Relaxed point defects in CuBiP2S6 (P-1)

Each is one defect in a periodic cell, named by the atoms that it adds and removes. Nearby atoms may have rearranged, and its site needn't be the most stable one. Unless it was free, the lattice is the bulk crystal's, which may come from another functional.

Cu in place of one S atom (Bi6Cu7P12S35, charge -3), loosely relaxed in r2SCAN+rVV10:
60
Lattice="6.895 -7.2041 0.0605 6.4158 0.4226 -9.9447 5.2288 6.4666 9.7823" pbc="T T T"
S 7.72 -0.896 -8.859
S 12.221 -3.614 -7.517
Bi 9.523 -2.494 -7.539
Cu 6.85 -0.001 -6.755
S 8.099 1.837 -6.159
P 10.378 -6.167 -5.63
S 7.78 -1.795 -5.481
P 9.754 0.842 -5.542
S 11.673 -5.119 -4.457
S 11.07 1.963 -4.516
P 8.963 -0.729 -4.151
S 10.757 -1.693 -3.753
Cu 5.27 0.163 -3.454
Cu 11.902 0.202 -3.137
S 14.185 0.153 -2.829
S 8.734 -6.876 -2.728
Cu 7.858 0.326 -2.627
S 13.529 -3.433 -2.477
S 7.252 -3.173 -2.318
Bi 9.183 2.551 -2.251
Bi 10.25 -4.235 -2.142
S 6.025 0.376 -1.466
S 11.176 1.062 -1.036
P 5.984 2.568 -1.031
P 12.433 2.655 -0.821
P 7.021 -4.304 -0.721
S 10.578 -2.204 -0.16
S 4.461 -2.219 -0.1
S 9.932 4.998 -0.105
S 14.11 1.907 0.053
S 8.698 -5.076 0.165
S 7.869 2.181 0.191
P 12.301 -3.061 0.578
P 11.55 4.096 0.655
P 6.129 -2.951 0.785
S 13.579 -1.462 0.905
S 7.452 -1.409 1.052
Bi 8.5 4.056 2.032
S 5.011 3.036 2.178
S 11.188 2.958 2.25
Bi 9.325 -3.036 2.278
S 9.815 6.659 2.6
S 10.482 -0.475 2.661
S 4.382 -0.486 2.838
Cu 12.75 -0.563 2.911
Cu 6.661 -0.531 3.136
S 13.946 1.283 3.567
S 7.806 1.383 3.72
P 9.501 0.435 4.245
S 6.515 4.892 4.253
S 7.549 -2.281 4.486
S 10.832 1.483 5.351
P 7.872 5.866 5.366
P 8.837 -1.193 5.603
S 9.512 4.718 5.711
S 10.502 -2.12 6.16
Cu 11.687 -0.265 6.78
S 6.432 3.322 7.492
Bi 9.035 2.23 7.593
S 10.929 0.608 8.857

Cu in place of one S atom (Bi6Cu7P12S35, charge +2, atomic moments summing to 0.8 μB), loosely relaxed in r2SCAN+rVV10:
60
Lattice="6.895 -7.2041 0.0605 6.4158 0.4226 -9.9447 5.2288 6.4666 9.7823" pbc="T T T"
S 7.642 -0.939 -9.001
Bi 9.545 -2.516 -7.854
Cu 6.871 -0.049 -6.922
S 8.05 1.846 -6.388
P 9.74 0.957 -5.748
P 10.459 -6.154 -5.604
S 7.767 -1.771 -5.557
S 14.203 -2.298 -5.087
S 11 2.065 -4.608
S 11.796 -5.099 -4.505
P 9.057 -0.697 -4.447
S 10.826 -1.605 -3.98
S 4.539 -1.523 -3.782
Cu 11.927 0.255 -3.274
Cu 5.736 0.34 -3.174
S 8.028 0.181 -2.866
S 14.169 0.154 -2.809
S 8.695 -6.817 -2.728
S 7.42 -3.202 -2.517
Bi 9.288 2.59 -2.402
Bi 10.006 -4.428 -2.319
S 13.567 -3.469 -2.24
S 11.146 1.026 -1.115
S 4.899 1.113 -1.052
P 12.423 2.608 -0.869
P 7.041 -4.056 -0.749
P 6.245 2.599 -0.719
S 10.638 -2.295 -0.208
S 4.446 -2.072 -0.213
S 9.826 4.707 -0.195
S 14.109 1.878 0.013
S 8.623 -5.042 0.109
S 7.872 1.75 0.205
P 6.328 -2.365 0.624
P 11.534 3.968 0.622
P 12.239 -3.096 0.719
S 13.603 -1.604 1.004
Cu 7.28 -0.328 1.123
Bi 9.295 -3.235 2.253
S 11.257 2.89 2.272
S 4.871 3.05 2.336
Bi 8.663 4.166 2.253
S 6.044 -3.45 2.382
S 9.845 6.606 2.553
S 10.582 -0.691 2.736
S 4.397 -0.427 2.719
Cu 12.844 -0.664 3.063
S 7.518 0.503 3.371
S 14.012 1.248 3.599
Cu 6.126 -1.45 3.899
P 9.387 0.107 4.173
S 6.768 4.791 4.391
S 10.488 1.504 5.176
P 8.074 5.891 5.47
P 8.911 -1.313 5.793
S 10.642 -2.038 6.452
Cu 11.659 -0.001 6.722
Bi 8.99 2.273 7.531
S 6.315 3.301 7.451
S 10.9 0.884 8.876

Cu in place of one S atom (Bi6Cu7P12S35, charge -2, atomic moments summing to 0.7 μB), loosely relaxed in r2SCAN+rVV10:
60
Lattice="6.895 -7.2041 0.0605 6.4158 0.4226 -9.9447 5.2288 6.4666 9.7823" pbc="T T T"
S 7.698 -0.879 -8.869
Bi 9.533 -2.473 -7.555
S 12.199 -3.612 -7.522
Cu 6.861 0.01 -6.767
S 8.101 1.849 -6.146
P 10.375 -6.181 -5.649
P 9.78 0.878 -5.563
S 7.784 -1.756 -5.44
S 11.669 -5.133 -4.468
S 11.078 1.981 -4.494
P 9.039 -0.707 -4.183
S 10.803 -1.683 -3.768
Cu 5.236 0.165 -3.424
Cu 11.904 0.22 -3.098
S 14.188 0.144 -2.813
S 8.744 -6.88 -2.736
Cu 7.826 0.202 -2.635
S 13.514 -3.425 -2.479
S 7.293 -3.186 -2.324
Bi 10.225 -4.22 -2.152
Bi 9.116 2.583 -2.248
S 6.034 0.38 -1.449
S 11.146 1.099 -1.015
P 5.964 2.587 -1.017
P 12.448 2.661 -0.818
P 7.03 -4.31 -0.716
S 10.576 -2.192 -0.168
S 9.926 4.904 -0.179
S 4.455 -2.216 -0.105
S 14.117 1.901 0.047
S 8.705 -5.077 0.17
S 7.814 2.167 0.204
P 12.289 -3.044 0.588
P 11.562 4.081 0.657
P 6.124 -2.948 0.781
S 13.588 -1.467 0.904
S 7.45 -1.411 1.058
Bi 8.502 4.066 2.069
S 5.003 3.04 2.175
Bi 9.325 -3.015 2.296
S 11.198 2.974 2.272
S 9.826 6.642 2.583
S 10.488 -0.474 2.663
S 4.393 -0.458 2.82
Cu 12.754 -0.569 2.914
Cu 6.666 -0.521 3.136
S 13.954 1.282 3.547
S 7.812 1.386 3.737
S 6.517 4.877 4.249
P 9.505 0.428 4.252
S 7.535 -2.281 4.485
S 10.84 1.471 5.357
P 7.877 5.857 5.356
P 8.827 -1.202 5.607
S 9.517 4.708 5.705
S 10.492 -2.139 6.17
Cu 11.695 -0.277 6.769
S 6.423 3.329 7.496
Bi 9.039 2.212 7.577
S 10.939 0.605 8.846

P in place of one Bi atom (Bi5Cu6P13S36, charge -2), loosely relaxed in r2SCAN+rVV10:
60
Lattice="6.895 -7.2041 0.0605 6.4158 0.4226 -9.9447 5.2288 6.4666 9.7823" pbc="T T T"
S 7.587 -0.831 -8.991
Bi 9.443 -2.56 -7.682
S 11.949 -3.664 -7.476
Cu 6.889 -0.076 -6.841
S 8.039 1.793 -6.203
P 9.717 0.873 -5.69
P 10.514 -6.192 -5.594
S 7.732 -1.838 -5.419
S 11.052 1.935 -4.586
S 11.801 -5.137 -4.461
P 9.047 -0.752 -4.333
S 10.732 -1.697 -3.767
S 4.513 -1.547 -3.728
Cu 11.918 0.194 -3.217
Cu 5.731 0.326 -3.15
S 14.206 0.135 -2.912
S 8.004 0.183 -2.806
S 8.715 -6.881 -2.705
S 13.6 -3.387 -2.484
Bi 9.276 2.681 -2.411
Bi 9.938 -4.322 -2.172
S 7.279 -3.204 -2.21
S 11.161 1.091 -1.119
S 4.955 1.253 -1.097
P 12.437 2.672 -0.869
P 6.304 2.783 -0.874
P 7.012 -4.398 -0.62
S 9.842 4.794 -0.355
S 10.671 -2.332 -0.284
S 4.514 -2.169 -0.124
S 7.943 1.939 -0.009
S 14.094 1.914 0.029
S 8.698 -5.145 0.141
P 11.496 4.097 0.566
P 12.284 -3.034 0.655
P 6.071 -3.029 0.858
S 13.6 -1.458 0.865
S 7.608 -1.636 1.302
S 5.328 3.047 2.226
S 11.152 3.003 2.189
Bi 8.331 3.991 2.156
S 10.66 -0.297 2.617
S 9.832 6.478 2.631
P 8.579 -2.968 2.668
S 4.342 -0.464 2.722
Cu 12.868 -0.58 2.999
Cu 6.569 -0.415 3.129
S 14.071 1.263 3.624
S 7.874 1.363 3.712
P 9.637 0.432 4.146
S 6.755 4.848 4.34
S 7.506 -2.327 4.413
S 10.844 1.499 5.409
P 8.895 -1.179 5.522
P 8.07 5.895 5.482
S 10.53 -2.174 6.106
Cu 11.686 -0.29 6.744
S 6.397 3.304 7.421
Bi 9.073 2.196 7.516
S 10.877 0.565 8.843

P in place of one Bi atom (Bi5Cu6P13S36, charge -4), loosely relaxed in r2SCAN+rVV10:
60
Lattice="6.895 -7.2041 0.0605 6.4158 0.4226 -9.9447 5.2288 6.4666 9.7823" pbc="T T T"
S 7.608 -1.072 -9.113
Bi 9.786 -2.814 -7.945
S 12.402 -3.619 -7.457
Cu 6.944 -0.134 -6.999
S 8.081 1.78 -6.404
P 9.713 0.83 -5.773
P 10.544 -6.197 -5.591
S 7.662 -1.828 -5.521
S 11.864 -5.164 -4.465
S 10.966 1.924 -4.54
P 8.938 -0.759 -4.413
S 10.624 -1.73 -3.847
S 4.538 -1.6 -3.76
Cu 5.763 0.256 -3.188
Cu 11.832 0.082 -3.131
S 8.023 0.265 -2.872
Bi 9.133 3.067 -2.906
S 14.145 0.069 -2.753
S 8.798 -6.908 -2.728
Bi 10.082 -4.473 -2.306
S 7.51 -3.302 -2.255
S 13.114 -3.233 -2.254
P 11.438 2.745 -1.447
S 11.352 0.81 -0.992
S 5.023 1.097 -1.025
P 7.222 -4.523 -0.674
P 6.131 2.787 -0.72
S 9.635 5.098 -0.198
S 4.798 -2.328 -0.089
S 10.292 -2.344 -0.064
S 8.882 -5.417 0.012
S 7.888 2.16 0.045
S 14.301 1.722 0.353
P 11.312 4.078 0.393
P 12.06 -3.093 0.902
P 6.734 -3.03 0.905
S 13.336 -1.489 0.957
S 7.527 -1.073 1.207
P 8.897 -2.711 1.629
S 10.975 2.901 1.991
Bi 8.458 4.092 2.072
S 4.845 3.114 2.465
S 9.846 6.567 2.582
S 4.506 -0.4 2.763
S 10.593 -0.353 2.797
Cu 12.853 -0.521 3.091
Cu 6.733 -0.372 3.306
S 14.097 1.296 3.743
S 7.929 1.492 3.877
P 9.65 0.502 4.341
S 6.755 4.865 4.339
S 7.572 -2.25 4.537
P 8.123 5.846 5.441
S 10.894 1.525 5.542
P 8.808 -1.139 5.622
S 10.574 -2.087 6.161
Cu 11.745 -0.224 6.807
S 6.457 3.206 7.377
Bi 8.894 2.082 8.069
S 11.044 0.494 8.938

P in place of one Bi atom (Bi5Cu6P13S36, charge -1, atomic moments summing to 0.6 μB), loosely relaxed in r2SCAN+rVV10:
60
Lattice="6.895 -7.2041 0.0605 6.4158 0.4226 -9.9447 5.2288 6.4666 9.7823" pbc="T T T"
S 7.628 -0.894 -8.948
Bi 9.468 -2.501 -7.625
S 12.062 -3.689 -7.456
Cu 6.858 -0.04 -6.844
S 8.017 1.825 -6.215
P 9.701 0.911 -5.698
P 10.485 -6.196 -5.593
S 7.718 -1.812 -5.448
S 11.042 1.956 -4.591
S 11.775 -5.132 -4.467
P 9.041 -0.734 -4.353
S 10.73 -1.682 -3.81
S 4.511 -1.551 -3.723
Cu 11.901 0.203 -3.224
Cu 5.722 0.332 -3.161
S 14.184 0.121 -2.899
S 7.993 0.171 -2.814
S 8.706 -6.891 -2.702
S 13.608 -3.396 -2.482
Bi 9.275 2.644 -2.37
Bi 9.944 -4.348 -2.176
S 7.281 -3.232 -2.235
S 11.179 1.057 -1.102
S 4.955 1.245 -1.099
P 12.454 2.64 -0.859
P 6.3 2.779 -0.873
P 7.023 -4.434 -0.655
S 10.656 -2.338 -0.286
S 9.884 4.787 -0.336
S 4.578 -2.166 -0.087
S 7.938 1.941 0.001
S 14.132 1.918 0.025
S 8.696 -5.175 0.139
P 11.513 4.042 0.59
P 12.271 -3.041 0.653
P 6.108 -3.087 0.85
S 13.588 -1.461 0.862
S 7.584 -1.601 1.252
Bi 8.351 4.038 2.148
S 5.288 3.048 2.224
S 11.154 2.965 2.219
S 10.595 -0.414 2.648
S 9.811 6.489 2.618
P 8.727 -2.771 2.655
S 4.323 -0.427 2.697
Cu 12.833 -0.595 2.992
Cu 6.545 -0.377 3.091
S 14.041 1.25 3.625
S 7.861 1.375 3.709
P 9.604 0.446 4.172
S 6.754 4.832 4.338
S 7.517 -2.258 4.394
S 10.848 1.499 5.388
P 8.063 5.884 5.484
P 8.896 -1.161 5.554
S 10.517 -2.182 6.1
Cu 11.678 -0.301 6.733
S 6.401 3.287 7.434
Bi 9.064 2.218 7.537
S 10.871 0.548 8.835

P in place of one Cu atom (Bi6Cu5P13S36, charge +2), loosely relaxed in r2SCAN+rVV10:
60
Lattice="6.895 -7.2041 0.0605 6.4158 0.4226 -9.9447 5.2288 6.4666 9.7823" pbc="T T T"
S 7.678 -0.832 -8.637
Bi 9.725 -2.814 -7.717
S 12.266 -3.641 -7.614
P 6.933 -0.424 -6.55
S 8.023 1.429 -6.26
P 10.322 -6.129 -5.694
P 9.928 0.757 -5.656
S 8.017 -1.904 -5.343
S 11.71 -5.122 -4.605
S 11.015 2.052 -4.585
P 9.226 -0.69 -4.148
S 4.509 -1.536 -3.921
S 10.883 -1.608 -3.575
Cu 5.721 0.318 -3.283
Cu 11.94 0.365 -3.051
S 14.191 0.131 -2.815
S 8.005 0.248 -2.802
S 8.698 -6.909 -2.737
S 13.543 -3.397 -2.466
S 7.327 -3.255 -2.402
Bi 9.944 -4.489 -2.318
Bi 9.264 2.797 -2.26
S 4.963 1.166 -1.155
S 11.128 1.174 -0.967
P 6.251 2.737 -0.882
P 6.997 -4.354 -0.773
P 12.467 2.692 -0.729
S 9.944 4.859 -0.255
S 10.548 -2.287 -0.228
S 4.415 -2.212 -0.129
S 8.641 -5.129 0.113
S 14.111 1.819 0.096
S 7.905 2.026 0.057
P 12.213 -3.072 0.629
P 6.137 -2.922 0.67
P 11.504 4.076 0.746
S 13.508 -1.512 0.867
S 7.418 -1.353 0.911
Bi 9.335 -2.838 2.187
S 5.003 3.035 2.207
Bi 8.397 4.201 2.196
S 16.275 -0.451 2.362
S 11.15 3.149 2.471
S 10.511 -0.421 2.632
S 4.479 -0.546 2.766
Cu 12.746 -0.579 2.987
Cu 6.741 -0.551 3.058
S 13.833 1.334 3.717
S 7.788 1.378 3.703
P 9.469 0.426 4.228
S 6.665 4.85 4.314
S 7.516 -2.317 4.447
S 10.796 1.465 5.361
P 8.035 5.898 5.392
P 8.799 -1.226 5.567
S 10.48 -2.165 6.135
Cu 11.663 -0.302 6.728
Bi 9.027 2.131 7.468
S 6.365 3.407 7.616
S 10.865 0.598 8.795

P in place of one Cu atom (Bi6Cu5P13S36, charge -2), loosely relaxed in r2SCAN+rVV10:
60
Lattice="6.895 -7.2041 0.0605 6.4158 0.4226 -9.9447 5.2288 6.4666 9.7823" pbc="T T T"
S 7.552 -0.677 -9.505
Bi 9.043 -1.834 -7.542
S 11.859 -3.451 -7.39
P 7.438 -0.25 -5.954
S 8.2 1.746 -5.944
P 10.316 -6.249 -5.818
P 10.052 0.915 -5.429
S 8.372 -2.794 -4.816
S 11.676 -5.183 -4.707
P 8.959 -0.81 -4.356
S 4.478 -1.545 -3.872
S 10.864 -1.471 -3.589
Cu 5.709 0.312 -3.226
Cu 12.056 0.323 -3.113
S 8.691 -6.771 -2.882
Bi 9.885 -3.991 -2.907
S 14.299 0.146 -2.788
S 7.95 0.056 -2.714
S 13.478 -3.399 -2.493
Bi 9.136 2.546 -2.344
S 7.279 -3.312 -2.057
S 4.721 1.282 -1.282
S 11.138 1.154 -1.065
P 6.105 2.687 -0.958
P 12.496 2.684 -0.921
P 6.962 -4.432 -0.424
S 9.777 4.714 -0.438
S 10.498 -2.299 -0.161
S 4.465 -2.096 -0.223
S 7.762 1.919 -0.028
S 14.115 1.941 0.001
P 11.565 4.204 0.384
S 8.526 -5.117 0.6
P 12.184 -3.114 0.61
S 13.54 -1.587 0.832
P 5.912 -2.97 0.88
S 7.354 -1.457 1.034
Bi 8.529 4.143 2.086
Bi 9.25 -2.929 2.223
S 5.029 2.993 2.184
S 11.41 3.304 2.179
S 16.532 -0.647 2.415
S 10.519 -0.433 2.627
S 4.495 -0.29 2.812
Cu 12.734 -0.759 2.914
Cu 6.742 -0.507 3.092
S 13.862 1.119 3.417
S 7.872 1.384 3.685
P 9.555 0.436 4.236
S 6.736 4.743 4.252
S 7.489 -2.26 4.494
S 10.853 1.487 5.361
P 8.014 5.875 5.368
S 4.902 1.705 5.465
P 8.835 -1.201 5.575
S 10.505 -2.188 6.081
Cu 11.639 -0.308 6.743
S 6.525 3.315 7.377
Bi 9.126 2.256 7.669
S 10.911 0.495 8.91

P in place of one Cu atom (Bi6Cu5P13S36, charge -4), loosely relaxed in r2SCAN+rVV10:
60
Lattice="6.895 -7.2041 0.0605 6.4158 0.4226 -9.9447 5.2288 6.4666 9.7823" pbc="T T T"
S 7.795 -0.964 -8.946
Bi 9.053 -2.945 -7.51
S 13.077 -4.263 -7.343
P 7.151 1.314 -6.534
P 10.305 -6.231 -5.653
P 10.151 0.902 -5.509
S 8.661 2.382 -5.531
S 7.867 -1.826 -5.339
S 11.592 -5.181 -4.495
P 9.15 -0.725 -4.286
S 11.462 1.81 -4.282
S 4.492 -1.581 -3.985
S 10.809 -1.682 -3.659
Cu 5.697 0.29 -3.221
Cu 12.036 0.05 -2.838
S 8.03 0.229 -2.814
S 8.69 -6.973 -2.726
S 14.304 0.019 -2.725
Bi 9.304 2.721 -2.644
S 13.575 -3.437 -2.453
S 7.352 -3.272 -2.438
Bi 9.878 -4.376 -2.327
S 4.944 1.215 -1.14
S 11.159 1.039 -0.893
S 4.589 -2.026 -0.806
P 6.263 2.747 -0.831
P 6.889 -4.296 -0.745
P 12.432 2.596 -0.706
S 10.49 -2.33 -0.322
S 9.942 4.815 -0.218
S 8.588 -5.149 0.031
S 14.247 1.926 -0.045
S 7.859 1.971 0.114
P 12.141 -3.015 0.615
P 5.706 -2.954 0.664
P 11.613 4.083 0.739
S 13.407 -1.434 0.812
S 7.232 -1.468 0.927
Bi 8.463 4.056 2.019
Bi 8.88 -3.18 2.138
S 4.93 3.086 2.176
S 11.007 3.105 2.399
S 16.399 -0.58 2.506
S 10.451 -0.584 2.655
S 4.394 -0.274 2.74
Cu 12.712 -0.68 2.944
Cu 6.673 -0.505 2.992
S 7.859 1.339 3.698
S 13.786 1.173 3.764
P 9.539 0.35 4.206
S 6.655 4.751 4.312
S 7.454 -2.281 4.48
S 10.844 1.401 5.32
P 7.982 5.811 5.39
P 8.783 -1.241 5.595
S 10.498 -2.218 6.078
Cu 11.659 -0.325 6.714
Bi 8.968 2.371 7.484
S 6.271 3.343 7.612
S 10.814 0.63 8.706

P in place of one Cu atom (Bi6Cu5P13S36, charge +1, atomic moments summing to 0.7 μB), relaxed in r2SCAN+rVV10:
60
Lattice="6.895 -7.2041 0.0605 6.4158 0.4226 -9.9447 5.2288 6.4666 9.7823" pbc="T T T"
S 7.737 -0.87 -9.03
Bi 9.538 -2.534 -7.856
S 12.195 -3.599 -7.592
S 8.106 1.578 -6.097
P 10.21 -6.118 -5.716
P 6.725 -0.105 -5.715
P 9.94 0.784 -5.562
S 7.975 -1.788 -5.323
S 11.558 -5.035 -4.621
S 11.135 2.003 -4.518
P 9.281 -0.729 -4.087
S 4.449 -1.542 -3.894
S 10.933 -1.682 -3.587
Cu 5.925 0.358 -3.575
Cu 11.986 0.288 -3.04
S 14.231 0.09 -2.79
S 8.665 -6.935 -2.733
S 8.138 0.192 -2.658
S 13.574 -3.411 -2.482
S 7.324 -3.277 -2.382
Bi 9.917 -4.512 -2.29
Bi 9.319 2.803 -2.272
S 5.013 1.136 -1.243
S 11.116 1.117 -0.993
P 6.268 2.718 -0.905
P 12.439 2.654 -0.794
P 6.985 -4.365 -0.74
S 9.922 4.857 -0.278
S 10.554 -2.31 -0.216
S 4.458 -2.171 -0.168
S 14.116 1.858 0.045
S 8.628 -5.15 0.148
S 7.915 2.018 0.052
P 12.22 -3.106 0.629
P 11.593 4.127 0.643
P 6.123 -2.943 0.713
S 13.515 -1.547 0.872
S 7.424 -1.372 0.93
Bi 8.507 4.196 2.146
Bi 9.305 -2.878 2.195
S 4.994 2.985 2.187
S 11.222 3.15 2.347
S 16.294 -0.448 2.406
S 10.493 -0.463 2.63
S 4.453 -0.493 2.799
Cu 12.72 -0.635 2.977
Cu 6.72 -0.553 3.058
S 13.733 1.319 3.677
S 7.796 1.363 3.694
P 9.47 0.41 4.226
S 6.666 4.807 4.286
S 7.505 -2.316 4.449
S 10.789 1.456 5.354
P 7.985 5.889 5.378
P 8.806 -1.244 5.563
S 10.496 -2.19 6.099
Cu 11.639 -0.308 6.728
Bi 9.003 2.125 7.495
S 6.346 3.299 7.491
S 10.863 0.583 8.81

P in place of one Cu atom (Bi6Cu5P13S36, charge -1, atomic moments summing to 0.6 μB), loosely relaxed in r2SCAN+rVV10:
60
Lattice="6.895 -7.2041 0.0605 6.4158 0.4226 -9.9447 5.2288 6.4666 9.7823" pbc="T T T"
S 7.637 -0.779 -9.154
Bi 9.368 -2.409 -7.729
S 11.941 -3.498 -7.421
P 10.262 -6.231 -5.832
S 8.236 1.901 -5.722
P 7.207 0.04 -5.622
P 10.064 0.893 -5.44
S 8.397 -2.693 -4.893
S 11.579 -5.081 -4.751
P 8.997 -0.767 -4.334
S 4.437 -1.532 -3.891
S 10.89 -1.494 -3.568
Cu 5.935 0.341 -3.62
Cu 12.045 0.31 -3.024
S 8.673 -6.765 -2.87
Bi 9.844 -3.966 -2.912
S 14.293 0.161 -2.784
S 8.06 0.044 -2.626
S 13.553 -3.377 -2.542
Bi 9.192 2.614 -2.352
S 7.21 -3.275 -2.103
S 4.795 1.28 -1.431
S 11.153 1.155 -1.011
P 6.132 2.701 -1.024
P 12.479 2.697 -0.842
P 6.965 -4.428 -0.479
S 9.855 4.754 -0.388
S 10.473 -2.297 -0.175
S 4.399 -2.108 -0.09
S 7.779 1.956 -0.051
S 14.127 1.912 0.048
S 8.525 -5.123 0.54
P 11.571 4.164 0.546
P 12.181 -3.114 0.554
P 5.989 -2.946 0.843
S 13.513 -1.577 0.798
S 7.373 -1.432 1.031
S 5.026 2.967 2.121
Bi 8.499 4.133 2.065
Bi 9.296 -2.946 2.209
S 11.271 3.19 2.268
S 16.491 -0.623 2.415
S 10.499 -0.436 2.608
S 4.373 -0.367 2.786
Cu 12.712 -0.767 2.891
Cu 6.652 -0.494 3.068
S 13.794 1.147 3.415
S 7.841 1.385 3.652
P 9.52 0.437 4.204
S 6.699 4.757 4.249
S 7.461 -2.226 4.475
S 10.819 1.488 5.349
P 7.973 5.894 5.361
S 4.96 1.62 5.464
P 8.819 -1.195 5.553
S 10.489 -2.183 6.061
Cu 11.633 -0.309 6.727
S 6.5 3.352 7.475
Bi 9.121 2.192 7.567
S 10.9 0.504 8.894

P in place of one Cu atom (Bi6Cu5P13S36, charge -3, atomic moments summing to 0.7 μB), loosely relaxed in r2SCAN+rVV10:
60
Lattice="6.895 -7.2041 0.0605 6.4158 0.4226 -9.9447 5.2288 6.4666 9.7823" pbc="T T T"
S 7.847 -1.004 -8.948
Bi 9.23 -2.821 -7.478
S 13.031 -4.24 -7.331
P 7.078 1.333 -6.525
P 10.295 -6.219 -5.653
P 10.113 0.911 -5.489
S 8.621 2.381 -5.517
S 7.873 -1.805 -5.36
S 11.59 -5.199 -4.473
P 9.145 -0.724 -4.266
S 11.437 1.817 -4.282
S 4.471 -1.594 -4.024
S 10.798 -1.69 -3.646
Cu 5.681 0.257 -3.216
Cu 12.035 0.047 -2.852
S 8.007 0.205 -2.798
S 8.677 -6.978 -2.731
S 14.294 0.017 -2.719
Bi 9.278 2.698 -2.561
S 13.545 -3.441 -2.451
S 7.37 -3.29 -2.456
Bi 9.884 -4.399 -2.305
S 4.953 1.188 -1.111
S 4.618 -2.032 -0.871
S 11.155 1.069 -0.918
P 6.895 -4.303 -0.759
P 6.251 2.737 -0.834
P 12.454 2.617 -0.744
S 10.513 -2.32 -0.274
S 9.966 4.849 -0.239
S 14.238 1.928 -0.023
S 8.575 -5.15 0.05
S 7.898 2.011 0.086
P 12.149 -3.052 0.647
P 5.71 -2.949 0.619
P 11.608 4.092 0.69
S 7.218 -1.466 0.928
S 13.475 -1.508 0.859
Bi 8.488 4.078 2.079
Bi 8.883 -3.156 2.167
S 4.924 3.053 2.204
S 11.111 3.073 2.353
S 16.406 -0.575 2.508
S 10.443 -0.577 2.648
S 4.353 -0.297 2.761
Cu 12.705 -0.666 2.946
Cu 6.645 -0.511 2.987
S 13.794 1.205 3.73
S 7.839 1.339 3.692
P 9.519 0.353 4.203
S 6.64 4.754 4.291
S 7.437 -2.273 4.485
S 10.832 1.414 5.307
P 7.962 5.816 5.381
P 8.776 -1.24 5.598
S 10.485 -2.223 6.07
Cu 11.648 -0.328 6.691
Bi 8.984 2.343 7.465
S 6.289 3.352 7.583
S 10.815 0.624 8.694

P in place of one S atom (Bi6Cu6P13S35, charge +1), relaxed in r2SCAN+rVV10:
60
Lattice="6.895 -7.2041 0.0605 6.4158 0.4226 -9.9447 5.2288 6.4666 9.7823" pbc="T T T"
S 7.643 -0.887 -8.948
Bi 9.463 -2.545 -7.647
S 12.049 -3.69 -7.508
Cu 6.866 -0.039 -6.84
S 8.024 1.849 -6.247
P 9.716 0.919 -5.708
P 10.475 -6.18 -5.582
S 7.712 -1.78 -5.449
S 11.038 1.996 -4.617
S 11.773 -5.112 -4.455
P 9.031 -0.706 -4.348
S 10.723 -1.649 -3.804
S 4.536 -1.534 -3.719
Cu 11.916 0.248 -3.268
Cu 5.728 0.351 -3.139
S 14.168 0.147 -2.873
S 7.993 0.206 -2.81
S 8.714 -6.87 -2.695
S 13.565 -3.37 -2.443
Bi 9.258 2.668 -2.36
Bi 9.972 -4.411 -2.274
S 7.329 -3.201 -2.248
S 11.151 1.072 -1.128
S 4.944 1.237 -1.056
P 12.451 2.631 -0.866
P 6.304 2.756 -0.859
P 6.998 -4.36 -0.655
S 9.893 4.799 -0.293
S 10.645 -2.314 -0.16
S 4.447 -2.205 -0.139
S 14.111 1.872 0.026
S 7.954 1.954 0.011
S 8.667 -5.133 0.198
P 11.55 4.042 0.592
P 12.349 -3.053 0.691
P 6.059 -2.996 0.825
S 13.64 -1.479 0.9
P 7.384 -1.362 1.274
Bi 8.555 4.112 2.14
Bi 9.341 -3.018 2.213
S 5.231 3.032 2.25
S 11.214 2.956 2.233
S 9.831 6.558 2.597
S 10.598 -0.514 2.686
S 4.33 -0.43 2.691
Cu 12.851 -0.654 3.037
Cu 6.552 -0.545 3.268
S 14.016 1.237 3.648
S 7.862 1.339 3.651
P 9.559 0.397 4.215
S 7.551 -2.294 4.413
S 6.794 4.804 4.356
S 10.833 1.492 5.339
P 8.09 5.878 5.487
P 8.835 -1.196 5.585
S 10.501 -2.144 6.17
Cu 11.684 -0.234 6.716
S 6.401 3.3 7.441
Bi 9.035 2.237 7.582
S 10.903 0.576 8.844

P in place of one S atom (Bi6Cu6P13S35, charge -1), loosely relaxed in r2SCAN+rVV10:
60
Lattice="6.895 -7.2041 0.0605 6.4158 0.4226 -9.9447 5.2288 6.4666 9.7823" pbc="T T T"
S 7.641 -0.891 -8.917
Bi 9.516 -2.492 -7.634
S 12.126 -3.615 -7.548
Cu 6.878 -0.007 -6.826
S 8.053 1.873 -6.212
P 9.751 0.922 -5.681
P 10.486 -6.168 -5.563
S 7.734 -1.76 -5.442
S 11.045 2.013 -4.574
S 11.789 -5.117 -4.472
P 9.046 -0.691 -4.326
S 10.716 -1.632 -3.761
S 4.519 -1.546 -3.727
Cu 5.705 0.346 -3.154
Cu 11.879 0.253 -3.188
S 14.145 0.142 -2.864
S 7.981 0.24 -2.815
S 8.659 -6.916 -2.701
S 13.538 -3.364 -2.39
Bi 9.253 2.716 -2.374
S 7.285 -3.264 -2.327
Bi 9.843 -4.46 -2.048
S 11.107 1.096 -1.085
S 4.99 1.181 -1.04
P 12.432 2.633 -0.838
P 6.289 2.738 -0.82
P 6.949 -4.37 -0.676
S 9.896 4.802 -0.252
S 10.638 -2.28 -0.158
S 4.393 -2.176 -0.116
S 14.088 1.876 0.039
S 7.948 1.982 0.065
P 8.649 -5.226 0.242
P 11.549 4.034 0.628
P 12.298 -3.063 0.711
P 6.052 -2.945 0.746
S 13.617 -1.524 0.963
S 7.42 -1.447 0.998
Bi 9.248 -3.232 2.122
Bi 8.579 4.086 2.206
S 11.206 2.946 2.269
S 5.049 3.025 2.266
S 9.836 6.534 2.622
S 10.575 -0.508 2.696
S 4.376 -0.427 2.736
Cu 12.829 -0.636 3.046
Cu 6.654 -0.542 3.079
S 14.03 1.234 3.627
S 7.845 1.344 3.667
P 9.537 0.371 4.198
S 6.774 4.803 4.359
S 7.453 -2.3 4.461
S 10.806 1.444 5.379
P 8.768 -1.234 5.541
P 8.071 5.876 5.487
S 10.433 -2.199 6.144
Cu 11.618 -0.333 6.755
Bi 9.01 2.137 7.497
S 6.337 3.31 7.474
S 10.815 0.576 8.823
